Relaxed structures: Ba2AuInO4

In Ba2AuInO4, every In atom was replaced by Al or Tl. Each began in the structure of Ba2AuInO4, and the atoms and the lattice relaxed within its symmetry.

Ba2AuInO4 (P4/mmm), relaxed in r2SCAN (VASP):
{"group": "P4/mmm", "cell": {"a": 4.162, "c": 8.547}, "sites": [["Au", "1c", 0.5, 0.5, 0], ["Ba", "2g", 0, 0, 0.2754], ["In", "1d", 0.5, 0.5, 0.5], ["O", "2e", 0, 0.5, 0.5], ["O", "2h", 0.5, 0.5, 0.2343]]}

Ba2AuInO4 (P4/mmm), relaxed in PBEsol (VASP):
{"group": "P4/mmm", "cell": {"a": 4.138, "c": 8.489}, "sites": [["Au", "1c", 0.5, 0.5, 0], ["Ba", "2g", 0, 0, 0.2758], ["In", "1d", 0.5, 0.5, 0.5], ["O", "2e", 0, 0.5, 0.5], ["O", "2h", 0.5, 0.5, 0.2342]]}

Ba2AuInO4 (P4/mmm), relaxed in LDA (SIESTA):
{"group": "P4/mmm", "cell": {"a": 4.1, "c": 8.456}, "sites": [["Au", "1c", 0.5, 0.5, 0], ["Ba", "2g", 0, 0, 0.2747], ["In", "1d", 0.5, 0.5, 0.5], ["O", "2e", 0, 0.5, 0.5], ["O", "2h", 0.5, 0.5, 0.2346]]}

Ba2AuAlO4 (P4/mmm), unstable to distortion according to a learned potential, relaxed in PBEsol (VASP):
{"group": "P4/mmm", "cell": {"a": 3.888, "c": 8.089}, "sites": [["Al", "1d", 0.5, 0.5, 0.5], ["Au", "1c", 0.5, 0.5, 0], ["Ba", "2g", 0, 0, 0.2714], ["O", "2e", 0, 0.5, 0.5], ["O", "2h", 0.5, 0.5, 0.2474]]}

Ba2AuAlO4 (P4/mmm), unstable to distortion according to a learned potential, relaxed in LDA (SIESTA):
{"group": "P4/mmm", "cell": {"a": 3.856, "c": 8.06}, "sites": [["Al", "1d", 0.5, 0.5, 0.5], ["Au", "1c", 0.5, 0.5, 0], ["Ba", "2g", 0, 0, 0.2705], ["O", "2e", 0, 0.5, 0.5], ["O", "2h", 0.5, 0.5, 0.2479]]}

Ba2AuTlO4 (P4/mmm), unstable to distortion according to a learned potential, relaxed in PBEsol (VASP):
{"group": "P4/mmm", "cell": {"a": 4.218, "c": 8.704}, "sites": [["Au", "1c", 0.5, 0.5, 0], ["Ba", "2g", 0, 0, 0.2761], ["O", "2e", 0, 0.5, 0.5], ["O", "2h", 0.5, 0.5, 0.2286], ["Tl", "1d", 0.5, 0.5, 0.5]]}

Ba2AuTlO4 (P4/mmm), unstable to distortion according to a learned potential, relaxed in LDA (SIESTA):
{"group": "P4/mmm", "cell": {"a": 4.191, "c": 8.647}, "sites": [["Au", "1c", 0.5, 0.5, 0], ["Ba", "2g", 0, 0, 0.2755], ["O", "2e", 0, 0.5, 0.5], ["O", "2h", 0.5, 0.5, 0.2293], ["Tl", "1d", 0.5, 0.5, 0.5]]}

Ba2AuTlO4 (P4/mmm), held on the lattice of Ba2AuInO4, relaxed in r2SCAN (VASP):
{"group": "P4/mmm", "cell": {"a": 4.162, "c": 8.548}, "sites": [["Au", "1c", 0.5, 0.5, 0], ["Ba", "2g", 0, 0, 0.2725], ["O", "2e", 0, 0.5, 0.5], ["O", "2h", 0.5, 0.5, 0.2305], ["Tl", "1d", 0.5, 0.5, 0.5]]}

Ba2AuTlO4 (P4/mmm), held on the lattice of Ba2AuInO4, relaxed in PBEsol (VASP):
{"group": "P4/mmm", "cell": {"a": 4.138, "c": 8.489}, "sites": [["Au", "1c", 0.5, 0.5, 0], ["Ba", "2g", 0, 0, 0.2727], ["O", "2e", 0, 0.5, 0.5], ["O", "2h", 0.5, 0.5, 0.2306], ["Tl", "1d", 0.5, 0.5, 0.5]]}

Ba2AuTlO4 (P4/mmm), held on the lattice of Ba2AuInO4, relaxed in LDA (SIESTA):
{"group": "P4/mmm", "cell": {"a": 4.1, "c": 8.456}, "sites": [["Au", "1c", 0.5, 0.5, 0], ["Ba", "2g", 0, 0, 0.2717], ["O", "2e", 0, 0.5, 0.5], ["O", "2h", 0.5, 0.5, 0.2309], ["Tl", "1d", 0.5, 0.5, 0.5]]}
